Relaxed point defects in TeCoZn2O6 (C2/c)

Each is one defect in a periodic cell, named by the atoms that it adds and removes. Nearby atoms may have rearranged, and its site needn't be the most stable one. Unless it was free, the lattice is the bulk crystal's, which may come from another functional.

One O vacancy (Co12O71Te12Zn24), relaxed in r2SCAN+U:
119
Lattice="0 -8.814 0 -0.7131 0 10.3876 -15.5126 0 10.3789" pbc="T T T"
Te -2.557 -8.743 2.012
Zn -2.424 -2.914 2.245
O -1.658 -7.357 3.001
O -1.744 -1.324 3.071
O -3.969 -8.559 3.387
O -4.131 -3.039 4.076
O -4.249 -5.736 4.158
O -6.617 -7.412 4.444
Zn -4.68 -1.181 4.433
O -6.535 -4.502 4.512
O -6.618 -1.47 4.549
Co -2.764 -7.045 4.659
Zn -0.681 -1.337 4.702
Te -0.485 -4.389 4.998
Co -5.397 -6.265 5.735
Zn -7.399 -3.084 5.683
O -1.618 -8.709 5.801
O -1.518 -5.924 5.858
Zn -3.423 -3.193 5.946
O -1.517 -2.848 5.855
O -3.906 -7.506 6.265
O -4.011 -1.35 6.287
O -6.853 -8.638 6.829
O -4.127 -4.632 6.982
Te -10.357 -4.442 7.177
Te -2.938 -0.025 7.219
O -6.494 -5.742 7.295
O -6.319 -3.012 7.274
Zn -2.497 -5.63 7.574
Zn -9.944 -1.229 7.618
Co -7.958 -7.082 7.745
Co -0.554 -2.71 7.707
Zn -5.913 -1.211 7.837
O -9.415 -5.753 8.221
O -9.587 -3.025 8.236
O -1.975 -1.326 8.249
O -2.193 -7.417 8.272
Te -5.548 -4.423 8.329
O -11.805 -4.649 8.496
O -4.337 -0.27 8.612
O -9.04 -8.65 8.673
O -1.621 -4.26 8.675
O -11.935 -1.373 9.249
O -12.002 -7.505 9.268
O -4.561 -5.764 9.297
O -4.637 -3.073 9.337
Zn -5.079 -7.619 9.561
Zn -12.464 -3.234 9.578
O -6.979 -1.383 9.607
O -14.29 -8.705 9.681
O -7.009 -7.338 9.743
O -14.357 -5.781 9.653
O -6.915 -4.293 9.705
Zn -1.065 -7.489 9.817
Co -10.483 -6.303 9.793
Zn -8.52 -3.108 9.824
O -14.405 -2.949 9.771
Co -3.105 -1.831 9.772
Te -8.122 -0.004 10.341
Te -0.74 -4.412 10.36
Zn -15.126 -1.312 10.847
Co -13.113 -6.995 10.855
O -1.837 -5.906 10.94
Zn -7.73 -5.729 10.881
Co -5.793 -2.473 10.876
O -9.226 -1.489 10.946
O -9.329 -4.535 10.997
O -1.888 -3.001 11.044
O -1.942 -0.096 11.001
O -9.246 -7.428 11.073
Zn -3.768 -5.644 11.086
Zn -11.18 -1.218 11.07
O -4.337 -7.501 11.408
O -11.605 -5.771 11.4
O -11.688 -3.08 11.39
O -4.174 -1.406 11.513
O -7.179 -0.198 12.004
O -11.855 -8.611 12.125
O -14.749 -4.558 12.105
O -4.398 -4.282 12.237
O -14.209 -7.54 12.397
Te -10.695 -4.405 12.375
O -14.031 -1.412 12.421
O -6.641 -5.813 12.469
O -6.786 -3.081 12.477
Zn -10.312 -7.605 12.842
Co -15.565 -6.238 12.939
Co -8.281 -1.754 12.94
Zn -6.307 -7.62 13.072
Zn -13.718 -3.187 13.113
O -9.902 -5.808 13.427
O -9.745 -3.081 13.404
Te -5.873 -4.405 13.536
Te -13.27 -0.004 13.489
O -12.113 -4.186 13.723
O -9.359 -0.18 13.859
O -12.239 -7.462 14.41
O -12.359 -1.34 14.487
O -14.747 -5.927 14.835
Zn -12.835 -5.61 14.776
O -14.738 -2.897 14.82
O -14.645 -0.053 14.852
Zn -8.847 -5.73 15.03
Co -10.836 -2.56 14.974
Te -8.465 -0.006 15.537
Zn -15.52 -7.446 16.029
O -9.597 -7.358 16.137
Co -13.501 -1.892 16.086
O -9.687 -4.317 16.197
O -9.59 -1.418 16.249
Zn -11.548 -7.636 16.256
O -12.057 -5.775 16.583
O -11.955 -3.077 16.575
O -15.044 -4.28 17.063
O -12.233 -0.24 17.317
O -14.443 -7.426 17.639
O -14.593 -1.36 17.659
Zn -14.13 -5.59 18.178
Te -13.65 -0.028 18.67
